Relaxed structures: In0.0625Al0.9375P/In0.375Ga0.625P on GaAs0.375P0.625(001)

Each layer is strained to the substrate's lattice, and an alloy is one quasirandom cell.

Bulk In0.0625Al0.9375P, strained in its (001) plane (In0.0625Al0.9375P), relaxed in r2SCAN+rVV10:
{"group": "P-4m2", "cell": {"a": 7.801, "c": 10.921}, "sites": [["Al", "1b", 0.5, 0.5, 0], ["Al", "1c", 0.5, 0.5, 0.5], ["Al", "1d", 0, 0, 0.5], ["Al", "2g", 0, 0.5, 0.4997], ["Al", "2g", 0, 0.5, 0.9998], ["Al", "8l", 0.2518, 0.2521, 0.2522], ["In", "1a", 0, 0, 0], ["P", "4j", 0, 0.25, 0.3751], ["P", "4j", 0, 0.2625, 0.867], ["P", "4k", 0.2499, 0.5, 0.125], ["P", "4k", 0.2514, 0.5, 0.6228]]}

Bulk In0.375Ga0.625P, strained in its (001) plane (In0.375Ga0.625P), relaxed in r2SCAN+rVV10:
{"group": "Pm", "cell": {"a": 7.801, "b": 7.801, "c": 11.381, "beta": 90.0}, "sites": [["Ga", "1a", 0.5039, 0, 0.0578], ["Ga", "1a", 0.5051, 0, 0.5675], ["Ga", "1a", 0.9959, 0, 0.0586], ["Ga", "1b", 0.5044, 0.5, 0.057], ["Ga", "2c", 0.2548, 0.2458, 0.8175], ["Ga", "2c", 0.745, 0.2456, 0.3065], ["Ga", "2c", 0.7463, 0.2458, 0.8174], ["In", "1a", 0.9937, 0, 0.5673], ["In", "1b", 0.5058, 0.5, 0.5668], ["In", "1b", 0.9929, 0.5, 0.5671], ["In", "1b", 0.9968, 0.5, 0.0582], ["In", "2c", 0.2545, 0.2448, 0.3079], ["P", "1a", 0.2503, 0, 0.9417], ["P", "1a", 0.2632, 0, 0.4488], ["P", "1a", 0.7356, 0, 0.4314], ["P", "1a", 0.7499, 0, 0.9379], ["P", "1b", 0.2491, 0.5, 0.4379], ["P", "1b", 0.2638, 0.5, 0.9323], ["P", "1b", 0.737, 0.5, 0.9285], ["P", "1b", 0.7492, 0.5, 0.4206], ["P", "2c", 0.5026, 0.2367, 0.6954], ["P", "2c", 0.5114, 0.2499, 0.175], ["P", "2c", 0.9883, 0.2361, 0.185], ["P", "2c", 0.9987, 0.25, 0.7056]]}

A superlattice of the two layers (22 Al, 15 Ga, 11 In and 48 P atoms), relaxed in r2SCAN:
96
Lattice="7.8008 0 0 0 7.8008 0 0 0 33.4528" pbc="T T T"
Al 0 3.948 0.667
Al 3.9 3.938 0.707
In 0 7.747 0.659
Al 3.9 7.75 0.681
P 1.941 3.933 2.048
P 5.86 3.933 2.048
P 2.042 7.776 2.123
P 5.758 7.776 2.123
Al 1.961 1.967 3.402
Al 5.84 1.967 3.402
Al 1.961 5.839 3.454
Al 5.84 5.839 3.454
P 0 1.951 4.751
P 3.9 1.962 4.768
P 3.9 5.842 4.805
P 0 5.853 4.788
Al 0 0.009 6.126
Al 3.9 0.009 6.129
Al 0 3.894 6.125
Al 3.9 3.894 6.127
P 1.949 0.004 7.485
P 5.852 0.004 7.485
P 1.96 3.898 7.469
P 5.84 3.898 7.469
Al 1.964 1.961 8.826
Al 5.837 1.961 8.826
Al 1.964 5.841 8.826
Al 5.837 5.841 8.826
P 0 2.044 10.128
P 0 5.759 10.138
P 3.9 1.94 10.2
P 3.9 5.862 10.21
Al 3.9 3.894 11.543
In 0 0.007 11.595
Al 3.9 0.008 11.586
Al 0 3.894 11.574
P 1.97 3.887 12.915
P 5.831 3.887 12.915
P 2.053 0.014 13.045
P 5.747 0.014 13.045
Al 1.984 1.987 14.348
Al 5.817 1.987 14.348
Al 1.983 5.815 14.294
Al 5.818 5.815 14.294
P 0 2.04 15.643
P 0 5.766 15.561
P 3.9 5.828 15.673
P 3.9 1.965 15.756
Ga 0 3.943 17.036
Ga 3.9 3.936 17.077
In 0 7.767 17.081
Ga 3.9 7.756 17.054
P 1.943 3.993 18.396
P 5.857 3.993 18.396
P 2.066 7.702 18.507
P 5.735 7.702 18.507
In 1.99 1.984 19.902
In 5.811 1.984 19.902
Ga 1.983 5.811 19.895
Ga 5.818 5.811 19.895
P 0 5.844 21.194
P 3.9 5.736 21.315
P 0 1.94 21.384
P 3.9 2.053 21.506
In 0 3.941 22.855
Ga 3.9 3.937 22.862
In 0 7.745 22.857
In 3.9 7.751 22.856
P 2.055 3.92 24.318
P 5.746 3.92 24.318
P 1.95 7.791 24.432
P 5.85 7.791 24.432
Ga 1.983 1.986 25.707
Ga 5.818 1.986 25.707
Ga 1.983 5.822 25.706
Ga 5.818 5.822 25.706
P 0 2.065 27.012
P 0 5.743 26.971
P 3.9 1.946 27.121
P 3.9 5.856 27.077
Ga 0 3.934 28.445
Ga 3.9 3.931 28.426
In 0 7.779 28.43
Ga 3.9 7.769 28.466
P 1.968 3.988 29.775
P 5.833 3.988 29.775
P 2.04 7.712 29.891
P 5.761 7.712 29.891
In 1.993 1.986 31.292
In 5.807 1.986 31.292
Ga 1.986 5.813 31.269
Ga 5.815 5.813 31.269
P 0 5.746 32.576
P 3.9 5.824 32.704
P 0 2.052 32.779
P 3.9 1.956 32.912
